Relaxed surfaces of Ba4Os3O12 (R-3m)

Miller indices refer to the conventional cell with roughly a = 5.8 Å, c = 27.9 Å. A slab's termination, or an adsorbate's site, needn't be the most stable one. Unless it was free, the lattice is the bulk crystal's, which may come from another functional.

A (0001) slab (8 Ba, 24 O and 6 Os atoms), relaxed in r2SCAN:
38
Lattice="5.703 0 0 -2.8515 4.9389 0 0 0 32.5344" pbc="T T F"
Ba 0 0 8.079
O -1.345 2.516 8.285
O 1.345 2.516 8.285
O 0 4.846 8.285
Os 0 3.293 9.259
Ba 2.851 1.646 10.362
O 0 1.607 10.482
O -1.46 4.136 10.482
O 1.46 4.136 10.482
Os 0 0 11.638
O 1.407 0.812 12.747
O 4.296 0.812 12.747
O 2.851 3.314 12.747
Ba 0 3.293 12.856
Os 2.851 1.646 13.969
O 2.851 0.077 14.944
O 1.492 2.431 14.944
O 4.211 2.431 14.944
Ba 0 0 15.36
Ba 0 3.293 17.175
O 1.492 0.862 17.591
O 4.211 0.862 17.591
O 2.851 3.216 17.591
Os 2.851 1.646 18.566
Ba 0 0 19.679
O -1.407 2.48 19.788
O 1.407 2.48 19.788
O 0 4.917 19.788
Os 0 3.293 20.897
O 0 1.686 22.053
O -1.391 4.096 22.053
O 1.391 4.096 22.053
Ba 2.851 1.646 22.172
Os 0 0 23.275
O 1.345 0.776 24.249
O 4.358 0.776 24.249
O 2.851 3.386 24.249
Ba 0 3.293 24.455

A (10-17) slab (32 Ba, 96 O and 24 Os atoms), relaxed in r2SCAN:
152
Lattice="5.703 0 0 0 29.5967 0 0 0 27.8652" pbc="T T F"
O 1.358 4.443 8.018
O 4.357 4.446 8.014
O 1.502 19.242 8.018
O 4.207 19.245 8.014
O 4.11 0.35 8.297
O 1.376 8.493 8.3
O 4.328 8.488 8.304
O 4.453 15.149 8.297
O 1.485 23.291 8.3
O 4.236 23.286 8.304
O 2.634 13.325 8.653
O 0.226 28.123 8.653
Os 0.047 0.323 8.969
Ba 2.85 2.524 8.997
Os 2.814 15.121 8.969
Ba 0.011 17.323 8.997
Ba 2.855 6.417 9.08
Ba 0.006 21.215 9.08
O 5.671 2.325 9.183
Os 0.003 4.39 9.196
Ba 0.002 12.915 9.246
O 2.892 17.123 9.182
Os 2.858 19.189 9.196
Ba 2.859 27.713 9.246
Os 0.002 8.427 9.444
Os 2.859 23.225 9.444
O 0.014 6.348 9.456
O 2.846 21.146 9.456
O 5.699 10.332 9.623
Ba 2.846 10.439 9.621
O 2.865 25.13 9.623
Ba 0.015 25.238 9.621
O 1.457 0.345 10.063
O 1.404 15.144 10.063
O 4.307 4.317 10.649
O 4.257 19.115 10.649
O 1.401 4.278 10.659
O 1.459 19.077 10.659
O 4.273 8.347 10.97
O 1.445 8.36 10.964
O 4.291 23.145 10.97
O 1.415 23.158 10.964
O 1.489 12.334 11.338
O 4.221 12.38 11.315
O 1.371 27.133 11.338
O 4.343 27.178 11.315
O 2.913 2.306 11.791
O 5.651 17.104 11.792
Os 2.872 4.167 12.071
Os 5.691 18.966 12.071
Ba 0.041 2.156 12.185
Ba 0.009 6.186 12.244
O 2.845 6.285 12.208
Ba 2.819 16.955 12.185
Ba 2.852 20.985 12.244
O 0.015 21.084 12.208
Os 2.857 8.251 12.353
Ba 0.004 10.339 12.428
Os 0.004 23.049 12.353
Ba 2.856 25.138 12.428
O 2.868 10.241 12.486
O 5.695 25.04 12.486
Os 2.861 12.352 12.606
Os 5.702 27.151 12.606
O 2.863 14.215 12.781
Ba 0.032 14.474 12.765
O 5.701 29.013 12.781
Ba 2.829 29.272 12.765
O 1.507 4.171 13.34
O 4.231 4.193 13.336
O 1.353 18.969 13.34
O 4.333 18.991 13.336
O 1.447 8.176 13.73
O 4.25 8.165 13.74
O 1.413 22.975 13.73
O 4.313 22.964 13.74
O 1.414 12.23 14.084
O 4.313 12.241 14.074
O 1.447 27.028 14.084
O 4.25 27.039 14.074
O 1.507 1.437 14.474
O 4.231 1.415 14.478
O 1.353 16.236 14.474
O 4.333 16.214 14.478
Ba 2.829 5.933 15.048
O 5.701 6.192 15.033
Ba 0.032 20.731 15.048
O 2.863 20.99 15.033
Os 5.702 8.054 15.208
Os 2.861 22.852 15.208
O 5.695 10.165 15.328
O 2.868 24.964 15.328
Ba 2.856 10.067 15.385
Ba 0.004 24.865 15.385
Os 0.004 12.156 15.461
Os 2.857 26.954 15.461
Ba 0.041 3.451 15.629
O 0.015 14.121 15.606
Ba 2.852 14.22 15.57
Ba 2.819 18.25 15.629
O 2.845 28.919 15.606
Ba 0.009 29.019 15.57
Os 2.872 1.441 15.743
Os 5.692 16.239 15.743
O 2.913 3.302 16.022
O 5.651 18.101 16.022
O 4.343 8.027 16.498
O 1.371 8.072 16.475
O 4.221 22.825 16.498
O 1.489 22.87 16.476
O 1.415 12.047 16.85
O 4.291 12.059 16.844
O 1.445 26.845 16.85
O 4.273 26.858 16.844
O 1.401 1.33 17.155
O 4.307 1.291 17.165
O 1.459 16.128 17.155
O 4.257 16.09 17.165
O 1.456 5.263 17.751
O 1.404 20.061 17.751
Ba 0.015 9.967 18.193
O 2.865 10.075 18.19
Ba 2.846 24.766 18.193
O 5.699 24.873 18.19
Os 2.859 11.979 18.369
O 2.846 14.058 18.358
Os 0.002 26.778 18.369
O 0.014 28.857 18.358
Os 0.003 1.218 18.618
O 5.672 3.283 18.631
Ba 2.859 7.492 18.567
Os 2.858 16.016 18.618
O 2.892 18.081 18.631
Ba 0.002 22.29 18.568
Ba 0.006 13.99 18.733
Ba 2.855 28.788 18.733
Ba 2.85 3.084 18.816
Os 0.047 5.285 18.844
Ba 0.011 17.882 18.816
Os 2.814 20.084 18.844
O 0.226 7.082 19.16
O 2.634 21.88 19.161
O 4.111 5.257 19.517
O 1.485 11.914 19.514
O 4.236 11.919 19.51
O 4.453 20.056 19.517
O 1.376 26.712 19.513
O 4.328 26.717 19.51
O 1.359 1.165 19.796
O 4.357 1.162 19.8
O 1.502 15.963 19.796
O 4.207 15.96 19.8
